Relaxed structures: C2/m ZnV2O6(10-1) on Fm-3m LiCl(100)

2 cells of ZnV2O6(10-1) on 5 of LiCl(100), with [010] along [011]; the film is strained by +2.8% and +0.1% in the plane and −1.5% along its normal. The learned potential PET-MAD placed the film on the substrate, for up to three pairs of terminations. DFT then relaxed up to 6 Å on each side of the interface, with the rest of the substrate held and the rest of the film rigid, and the same atoms of each slab alone.

The interface (40 Cl, 40 Li, 72 O, 24 V and 12 Zn atoms), relaxed in r2SCAN+rVV10:
188
Lattice="3.5939 0 0 0 17.9696 0 0 0 50.4" pbc="T T F"
Cl 0.003 3.591 6.548
Cl 0.003 7.185 6.548
Cl 0.003 10.779 6.548
Cl 0.003 14.373 6.548
Cl 0.003 17.967 6.548
Li 1.8 1.8 6.724
Li 1.8 5.394 6.724
Li 1.8 8.988 6.724
Li 1.8 12.582 6.724
Li 1.8 16.176 6.724
Li 0.009 0.006 9.089
Li 0.009 3.6 9.089
Li 0.009 7.194 9.089
Li 0.009 10.788 9.089
Li 0.009 14.382 9.089
Cl 1.797 1.795 9.155
Cl 1.797 5.388 9.155
Cl 1.797 8.982 9.155
Cl 1.797 12.576 9.155
Cl 1.797 16.17 9.155
Cl 0 0 11.674
Li 1.797 1.797 11.674
Cl 0 3.594 11.674
Li 1.797 5.391 11.674
Cl 0 7.188 11.674
Li 1.797 8.985 11.674
Cl 0 10.782 11.674
Li 1.797 12.579 11.674
Cl 0 14.376 11.674
Li 1.797 16.173 11.674
Li 0 0 14.215
Cl 1.797 1.797 14.215
Li 0 3.594 14.215
Cl 1.797 5.391 14.215
Li 0 7.188 14.215
Cl 1.797 8.985 14.215
Li 0 10.782 14.215
Cl 1.797 12.579 14.215
Li 0 14.376 14.215
Cl 1.797 16.173 14.215
Cl 0 0 16.756
Li 1.797 1.797 16.756
Cl 0 3.594 16.756
Li 1.797 5.391 16.756
Cl 0 7.188 16.756
Li 1.797 8.985 16.756
Cl 0 10.782 16.756
Li 1.797 12.579 16.756
Cl 0 14.376 16.756
Li 1.797 16.173 16.756
Li 0 0 19.298
Cl 1.797 1.797 19.298
Li 0 3.594 19.298
Cl 1.797 5.391 19.298
Li 0 7.188 19.298
Cl 1.797 8.985 19.298
Li 0 10.782 19.298
Cl 1.797 12.579 19.298
Li 0 14.376 19.298
Cl 1.797 16.173 19.298
Li 1.758 5.287 21.661
Cl 3.539 3.657 21.839
Cl 3.585 7.072 21.835
Li 1.8 9.059 21.806
Cl 0.001 10.786 21.814
Li 1.835 16.276 21.838
Cl 0.008 0.028 21.867
Li 1.755 1.85 21.892
Li 1.799 12.522 21.889
Cl 0.042 14.4 21.893
Li 0.034 7.247 24.169
Cl 1.814 8.877 24.205
Li 3.571 14.066 24.277
Cl 1.621 2.03 24.363
Cl 1.774 12.514 24.494
Li 3.443 0.521 24.744
Li 3.579 10.594 24.757
Cl 2.929 16.228 24.848
Li 3.376 3.596 25.103
Cl 1.555 5.422 25.183
O 3.172 0.863 26.71
O 3.477 9.992 26.688
O 3.178 3.504 27.136
O 1.68 8.091 27.091
O 1.236 16.947 27.167
O 0.035 12.621 27.27
V 0.041 8.11 27.534
V 2.871 16.924 27.486
Zn 1.71 5.359 27.642
O 3.457 6.356 27.716
O 2.993 15.159 27.765
V 3.203 2.048 27.92
Zn 1.168 14.257 27.872
V 3.506 11.139 27.958
O 1.414 1.945 28.466
O 1.687 10.964 28.476
O 3.56 8.795 29.033
O 3.049 17.662 28.986
O 1.521 4.601 29.506
O 1.564 13.487 29.633
O 3.24 2.434 29.937
O 3.442 11.43 29.955
O 1.542 7.049 30.446
O 1.491 15.999 30.445
V 1.449 2.275 30.482
V 1.637 11.275 30.487
Zn 3.1 8.325 30.8
Zn 3.528 17.319 30.771
V 1.525 5.472 30.951
V 1.543 14.453 31.02
O 1.437 0.74 31.056
O 1.642 9.738 31.061
O 3.33 5.34 31.479
O 3.332 14.326 31.519
O 1.537 3.231 31.899
O 1.537 12.216 31.899
O 3.334 7.986 32.628
O 3.334 16.971 32.628
O 1.537 5.852 33.017
O 1.537 14.837 33.017
O 3.335 1.499 33.447
O 3.335 10.484 33.447
V 3.333 5.702 33.524
V 3.333 14.687 33.524
Zn 1.541 2.836 33.778
Zn 1.541 11.821 33.778
V 3.337 8.949 34.031
V 3.337 17.934 34.031
O 3.334 4.164 34.101
O 3.334 13.149 34.101
O 1.538 8.8 34.539
O 1.538 17.785 34.539
O 3.334 6.662 34.927
O 3.334 15.647 34.927
O 1.537 2.432 35.657
O 1.537 11.417 35.657
O 3.334 0.298 36.045
O 3.334 9.283 36.045
O 1.538 4.93 36.476
O 1.538 13.915 36.476
V 1.536 0.148 36.553
V 1.536 9.133 36.553
Zn 3.338 6.267 36.807
Zn 3.338 15.252 36.807
V 1.54 3.396 37.06
O 1.537 7.595 37.13
V 1.54 12.38 37.06
O 1.537 16.58 37.13
O 3.335 3.246 37.567
O 3.335 12.231 37.567
O 1.537 1.108 37.956
O 1.537 10.093 37.956
O 3.334 5.863 38.686
O 3.334 14.848 38.686
O 1.54 3.724 39.084
O 1.54 12.709 39.084
O 3.337 8.363 39.55
O 3.337 17.348 39.55
V 3.329 3.569 39.589
V 3.329 12.554 39.589
Zn 1.653 0.699 39.789
Zn 1.653 9.684 39.789
O 3.342 2.009 40.119
V 3.341 6.81 40.109
O 3.342 10.994 40.119
V 3.341 15.795 40.109
O 1.534 6.64 40.63
O 1.534 15.625 40.63
O 3.361 4.48 41.012
O 3.361 13.465 41.012
O 1.518 0.443 41.648
O 1.518 9.428 41.648
O 3.312 7.074 42.108
O 3.312 16.058 42.108
V 1.489 6.9 42.665
V 1.489 15.885 42.665
Zn 0.116 3.73 42.798
Zn 0.116 12.715 42.798
O 1.859 2.779 43.072
O 1.859 11.763 43.072
V 1.559 0.985 43.2
V 1.559 9.969 43.2
O 1.339 5.418 43.355
O 1.339 14.403 43.355
O 3.54 1.039 43.708
O 3.54 10.024 43.708
O 1.656 8.086 43.861
O 1.656 17.071 43.861

The strained slab of C2/m ZnV2O6(10-1) alone (72 O, 24 V and 12 Zn atoms), relaxed in r2SCAN+rVV10:
108
Lattice="3.5939 0 0 0 17.9696 0 0 0 30.24" pbc="T T F"
O 2.998 0.985 6.53
O 3.559 9.978 6.555
O 1.179 17.025 6.694
O 1.828 8.075 6.787
O 2.933 3.651 7.045
O 0.084 12.658 7.036
V 3.163 17.084 7.206
V 0.192 8.108 7.255
O 0.059 6.296 7.367
O 2.88 15.29 7.356
Zn 1.908 5.356 7.623
Zn 1.083 14.354 7.611
V 3.054 2.164 7.74
V 3.551 11.175 7.744
O 1.296 1.999 8.303
O 1.733 11.009 8.302
O 0.089 8.656 8.803
O 3.187 17.644 8.755
O 1.488 4.592 9.408
O 1.541 13.607 9.408
O 3.152 2.44 9.771
O 3.483 11.443 9.769
V 1.373 2.284 10.31
O 1.587 7.061 10.302
V 1.677 11.281 10.309
O 1.502 16.084 10.304
Zn 3.201 8.347 10.611
Zn 3.311 17.349 10.617
V 1.53 5.495 10.831
V 1.532 14.514 10.826
O 1.38 0.729 10.852
O 1.69 9.729 10.854
O 3.33 5.351 11.336
O 3.324 14.359 11.333
O 1.53 3.224 11.732
O 1.53 12.209 11.732
O 3.327 7.979 12.462
O 3.327 16.964 12.462
O 1.53 5.845 12.85
O 1.53 14.83 12.85
O 3.328 1.492 13.281
O 3.328 10.477 13.281
V 3.325 5.695 13.358
V 3.325 14.68 13.358
Zn 1.534 2.829 13.612
Zn 1.534 11.814 13.612
O 3.326 4.157 13.935
V 3.329 8.942 13.864
O 3.326 13.142 13.935
V 3.329 17.927 13.864
O 1.531 8.793 14.372
O 1.531 17.778 14.372
O 3.327 6.655 14.761
O 3.327 15.64 14.761
O 1.53 2.425 15.491
O 1.53 11.41 15.491
O 3.327 0.291 15.879
O 3.327 9.276 15.879
O 1.531 4.923 16.309
O 1.531 13.908 16.309
V 1.528 0.141 16.386
V 1.528 9.126 16.386
Zn 3.331 6.26 16.64
Zn 3.331 15.245 16.64
V 1.532 3.388 16.893
V 1.532 12.373 16.893
O 1.53 7.588 16.964
O 1.53 16.573 16.964
O 3.328 3.239 17.401
O 3.328 12.224 17.401
O 1.53 1.101 17.79
O 1.53 10.086 17.79
O 3.327 5.856 18.519
O 3.327 14.841 18.519
O 1.533 3.717 18.917
O 1.533 12.702 18.917
V 3.321 3.562 19.423
O 3.33 8.356 19.383
V 3.321 12.547 19.423
O 3.33 17.341 19.383
Zn 1.646 0.692 19.623
Zn 1.646 9.677 19.623
V 3.333 6.803 19.943
V 3.333 15.788 19.943
O 3.335 2.002 19.953
O 3.335 10.987 19.953
O 1.527 6.633 20.463
O 1.527 15.618 20.463
O 3.354 4.473 20.846
O 3.354 13.458 20.846
O 1.51 0.436 21.482
O 1.51 9.421 21.482
O 3.305 7.066 21.941
O 3.305 16.051 21.941
V 1.482 6.893 22.499
V 1.482 15.878 22.499
Zn 0.109 3.723 22.631
Zn 0.109 12.707 22.631
O 1.852 2.771 22.905
O 1.852 11.756 22.905
V 1.552 0.977 23.033
V 1.552 9.962 23.033
O 1.331 5.411 23.189
O 1.331 14.396 23.189
O 3.532 1.032 23.542
O 3.532 10.017 23.542
O 1.649 8.079 23.695
O 1.649 17.064 23.695
